Relaxed crystal structures

CaMgPdSn (F-43m), relaxed in r2SCAN+rVV10:
{"group": "F-43m", "cell": {"a": 6.874}, "sites": [["Sn", "4a", 0, 0, 0], ["Ca", "4b", 0.5, 0.5, 0.5], ["Pd", "4c", 0.25, 0.25, 0.25], ["Mg", "4d", 0.75, 0.75, 0.75]]}

LiCaPdSb (F-43m), relaxed in r2SCAN+rVV10:
{"group": "F-43m", "cell": {"a": 6.726}, "sites": [["Sb", "4a", 0, 0, 0], ["Ca", "4b", 0.5, 0.5, 0.5], ["Pd", "4c", 0.25, 0.25, 0.25], ["Li", "4d", 0.75, 0.75, 0.75]]}

LiCaPtSb (F-43m), relaxed in r2SCAN+rVV10:
{"group": "F-43m", "cell": {"a": 6.702}, "sites": [["Sb", "4a", 0, 0, 0], ["Ca", "4b", 0.5, 0.5, 0.5], ["Pt", "4c", 0.25, 0.25, 0.25], ["Li", "4d", 0.75, 0.75, 0.75]]}

Li2CaYPd2SnSb (P-4m2), relaxed in r2SCAN+rVV10:
{"group": "P-4m2", "cell": {"a": 4.75, "c": 6.708}, "sites": [["Sn", "1a", 0, 0, 0], ["Y", "1b", 0.5, 0.5, 0], ["Sb", "1c", 0.5, 0.5, 0.5], ["Ca", "1d", 0, 0, 0.5], ["Pd", "2g", 0, 0.5, 0.2372], ["Li", "2g", 0, 0.5, 0.7473]]}

Li2CaYPd2PbBi (P-4m2), relaxed in r2SCAN+rVV10:
{"group": "P-4m2", "cell": {"a": 4.829, "c": 6.81}, "sites": [["Pb", "1a", 0, 0, 0], ["Y", "1b", 0.5, 0.5, 0], ["Bi", "1c", 0.5, 0.5, 0.5], ["Ca", "1d", 0, 0, 0.5], ["Pd", "2g", 0, 0.5, 0.2349], ["Li", "2g", 0, 0.5, 0.7527]]}

CaSnTe2 (P4/nmm), relaxed in r2SCAN+rVV10:
{"group": "P4/nmm", "origin": 2, "cell": {"a": 4.481, "c": 12.762}, "sites": [["Sn", "2c", 0.25, 0.25, 0.1221], ["Te", "2c", 0.25, 0.25, 0.3739], ["Ca", "2c", 0.25, 0.25, 0.624], ["Te", "2c", 0.25, 0.25, 0.8749]]}

CaSnTeSe (P4/nmm), relaxed in r2SCAN+rVV10:
{"group": "P4/nmm", "origin": 2, "cell": {"a": 4.362, "c": 12.304}, "sites": [["Sn", "2c", 0.25, 0.25, 0.1338], ["Se", "2c", 0.25, 0.25, 0.379], ["Ca", "2c", 0.25, 0.25, 0.6165], ["Te", "2c", 0.25, 0.25, 0.872]]}

CaMgSn2Te4 (P4mm), relaxed in r2SCAN+rVV10:
{"group": "P4mm", "cell": {"a": 4.432, "c": 12.513}, "sites": [["Sn", "1a", 0, 0, 0.125], ["Te", "1a", 0, 0, 0.3675], ["Ca", "1a", 0, 0, 0.6171], ["Te", "1a", 0, 0, 0.8698], ["Te", "1b", 0.5, 0.5, 0.1301], ["Mg", "1b", 0.5, 0.5, 0.3719], ["Te", "1b", 0.5, 0.5, 0.6093], ["Sn", "1b", 0.5, 0.5, 0.874]]}

Ca2Sn2Te3Se (P4mm), relaxed in r2SCAN+rVV10:
{"group": "P4mm", "cell": {"a": 4.424, "c": 12.541}, "sites": [["Sn", "1a", 0, 0, 0.125], ["Te", "1a", 0, 0, 0.3773], ["Ca", "1a", 0, 0, 0.6258], ["Te", "1a", 0, 0, 0.8735], ["Te", "1b", 0.5, 0.5, 0.1269], ["Ca", "1b", 0.5, 0.5, 0.3873], ["Se", "1b", 0.5, 0.5, 0.6255], ["Sn", "1b", 0.5, 0.5, 0.8688]]}

Ca2Sn2Te3Se (P21/m), relaxed in r2SCAN+rVV10:
{"group": "P2_1/m", "cell": {"a": 8.843, "b": 4.406, "c": 13.315, "beta": 109.39}, "sites": [["Ca", "2e", 0.0536, 0.25, 0.8829], ["Ca", "2e", 0.5798, 0.25, 0.8769], ["Se", "2e", 0.1831, 0.25, 0.1201], ["Te", "2e", 0.6867, 0.25, 0.1262], ["Sn", "2e", 0.3098, 0.25, 0.3722], ["Sn", "2e", 0.8133, 0.25, 0.3736], ["Te", "2e", 0.9388, 0.25, 0.6296], ["Te", "2e", 0.4364, 0.25, 0.6241]]}

Ca4Sn4Te7Se (P4mm), relaxed in r2SCAN:
{"group": "P4mm", "cell": {"a": 6.332, "c": 12.744}, "sites": [["Sn", "2c", 0.5, 0, 0.125], ["Te", "2c", 0.5, 0, 0.3773], ["Ca", "2c", 0.5, 0, 0.626], ["Te", "2c", 0.5, 0, 0.8746], ["Te", "1a", 0, 0, 0.1276], ["Ca", "1a", 0, 0, 0.3878], ["Se", "1a", 0, 0, 0.626], ["Sn", "1a", 0, 0, 0.8658], ["Te", "1b", 0.5, 0.5, 0.1271], ["Ca", "1b", 0.5, 0.5, 0.3774], ["Te", "1b", 0.5, 0.5, 0.6274], ["Sn", "1b", 0.5, 0.5, 0.8794]]}

Ca4Sn4Te7Se (I4mm), relaxed in r2SCAN+rVV10:
{"group": "I4mm", "cell": {"a": 6.299, "c": 25.307}, "sites": [["Sn", "4b", 0, 0.5, 0.0625], ["Te", "4b", 0, 0.5, 0.1883], ["Ca", "4b", 0, 0.5, 0.3129], ["Te", "4b", 0, 0.5, 0.4373], ["Te", "2a", 0, 0, 0.0654], ["Ca", "2a", 0, 0, 0.1947], ["Se", "2a", 0, 0, 0.3127], ["Sn", "2a", 0, 0, 0.432], ["Te", "2a", 0, 0, 0.5612], ["Ca", "2a", 0, 0, 0.6871], ["Te", "2a", 0, 0, 0.8135], ["Sn", "2a", 0, 0, 0.9406]]}
